Relaxed surfaces of GaIn3P4 (I-42m)

Miller indices refer to the conventional cell with roughly a = 5.8 Å, c = 11.6 Å. A slab's termination, or an adsorbate's site, needn't be the most stable one. Unless it was free, the lattice is the bulk crystal's, which may come from another functional.

A (110) slab (3 Ga, 9 In and 12 P atoms), relaxed in r2SCAN with the first 8 atoms held:
24
Lattice="7.0866 0 0 -2.3519 6.6849 0 0 0 24.6924" pbc="T T F"
P 3.496 2.543 11.266
In 3.543 0 11.379
In -1.176 3.342 11.379
P -1.224 5.886 11.491
Ga 0 0 13.426
P -0.01 2.378 13.426
In 2.367 3.342 13.426
P 2.488 5.905 13.426
P -1.344 5.971 6.997
P 3.344 2.651 7.199
In 3.219 0.2 7.693
In 5.614 3.582 7.693
P 0.138 2.544 9.324
Ga 2.398 3.321 9.268
P 2.38 5.71 9.324
In -2.329 6.668 9.275
P -1.19 5.862 15.332
P 3.522 2.524 15.575
In -1.139 3.326 15.554
In 1.219 6.656 15.554
In 6.784 0.214 17.116
Ga 2.057 3.563 17.062
P 0.026 2.649 17.747
P 2.245 5.781 17.747

A (102) slab (5 Ga, 15 In and 20 P atoms), relaxed in r2SCAN:
40
Lattice="5.7925 0 0 0 16.3702 0 0 0 22.7272" pbc="T T F"
P 1.399 4.12 6.963
P 1.437 8.34 7.062
P 1.506 12.144 7.072
P 1.235 16.343 7.168
In 2.604 2.025 7.671
In 2.608 6.203 7.658
In 2.613 14.31 7.689
Ga 2.598 10.222 7.762
In 0.145 4.099 9.214
In 0.12 12.278 9.231
P 4.552 1.948 9.291
In 0.122 8.191 9.273
P 4.381 10.241 9.256
P 4.534 14.423 9.31
Ga 0.126 16.363 9.266
P 4.402 6.132 9.424
P 1.443 0.013 11.275
In 3.002 2.048 11.327
P 1.611 4.194 11.338
Ga 3.008 6.135 11.364
P 1.611 8.077 11.389
In 3.002 10.223 11.4
In 2.99 14.321 11.364
P 1.443 12.258 11.452
P 4.402 6.139 13.304
P 4.552 10.323 13.436
P 4.534 14.218 13.417
P 4.381 2.03 13.471
In 0.122 4.08 13.454
In 0.145 8.172 13.513
Ga 0.126 12.278 13.461
In 0.12 16.363 13.496
Ga 2.598 2.049 14.965
In 2.613 14.331 15.038
In 2.608 6.068 15.069
In 2.604 10.246 15.056
P 1.235 12.298 15.559
P 1.506 0.127 15.656
P 1.437 3.931 15.665
P 1.399 8.151 15.764

A (211) slab (5 Ga, 15 In and 20 P atoms), relaxed in r2SCAN with the first 15 atoms held:
40
Lattice="7.0866 0 0 -0.0155 10.8316 0 0 0 26.7537" pbc="T T F"
P 2.472 2.268 11.257
In 3.528 8.508 11.594
P 1.113 9.206 12
In 2.352 4.64 12.226
P 7.061 5.532 12.59
In 1.176 0.771 12.858
P 5.847 1.553 13.056
Ga 7.071 7.734 13.49
P 4.824 8.456 13.785
In 5.895 3.865 14.122
P 3.48 4.562 14.528
In 4.704 10.828 14.754
P 2.342 0.889 15.118
In 3.528 6.96 15.385
P 1.113 7.742 15.583
P 2.134 4.055 7.33
In 4.205 2.717 7.722
P 0.967 10.783 7.806
In 3.445 0.032 8.045
P 7.064 6.921 8.497
Ga 1.969 5.821 8.783
In 1.12 2.252 8.941
P 5.883 3.051 9.592
In 0.112 9.217 9.605
P 4.776 10.125 10.081
In 5.937 5.508 10.255
P 3.488 6.198 10.545
Ga 4.718 1.507 10.985
Ga 2.373 3.081 16.074
P 0.114 3.844 16.412
In 1.201 10.011 16.728
P 5.782 10.751 17.151
In 0.22 6.256 17.375
In 5.489 2.413 17.593
P 4.901 6.99 17.598
Ga 4.308 9.157 18.078
P 3.198 3.035 18.348
In 3.218 5.526 18.713
P 2.212 9.256 19.025
P 1.484 7.186 19.473

A (101) slab (6 Ga, 18 In and 24 P atoms), relaxed in r2SCAN with the first 22 atoms held:
48
Lattice="5.7925 0 0 0 12.9354 0 0 0 29.8777" pbc="T T F"
In 0 2.577 11.602
In 2.896 9.045 11.602
P 4.265 0.657 12.349
P 1.368 7.124 12.349
In 2.896 5.162 12.897
In 0 11.63 12.897
P 1.528 3.129 13.587
P 4.424 9.597 13.587
Ga 2.896 1.28 14.192
Ga 0 7.748 14.192
P 4.424 5.899 14.796
P 1.528 12.366 14.796
In 0 3.865 15.487
In 2.896 10.333 15.487
P 4.265 1.903 16.035
P 1.368 8.371 16.035
In 2.896 6.451 16.782
In 0 12.918 16.782
P 1.368 4.531 17.528
P 4.265 10.998 17.528
In 2.896 2.568 18.076
In 0 9.036 18.076
In 0.364 0.195 7.007
P 2.111 10.471 7.461
P 1.453 5.781 8.17
In 2.61 8.054 8.199
P 3.873 11.708 8.228
Ga 0.032 10.427 9.095
P 1.354 2.027 9.44
Ga 2.497 4.071 9.371
P 4.59 8.477 9.678
In 2.869 0.09 10.261
In 0.064 6.387 10.251
P 4.267 4.489 10.843
P 1.375 11.041 10.931
P 4.379 6.99 18.678
P 1.527 0.53 18.807
Ga 5.713 5.188 19.339
Ga 2.965 11.642 19.448
P 1.727 9.69 19.927
P 4.274 3.37 20.121
In 5.49 1.12 20.496
In 3.006 7.559 20.735
P 0.887 6.192 21.338
In 5.528 9.945 21.444
P 4.152 12.115 21.472
In 1.789 3.489 21.686
P 5.14 7.529 22.329
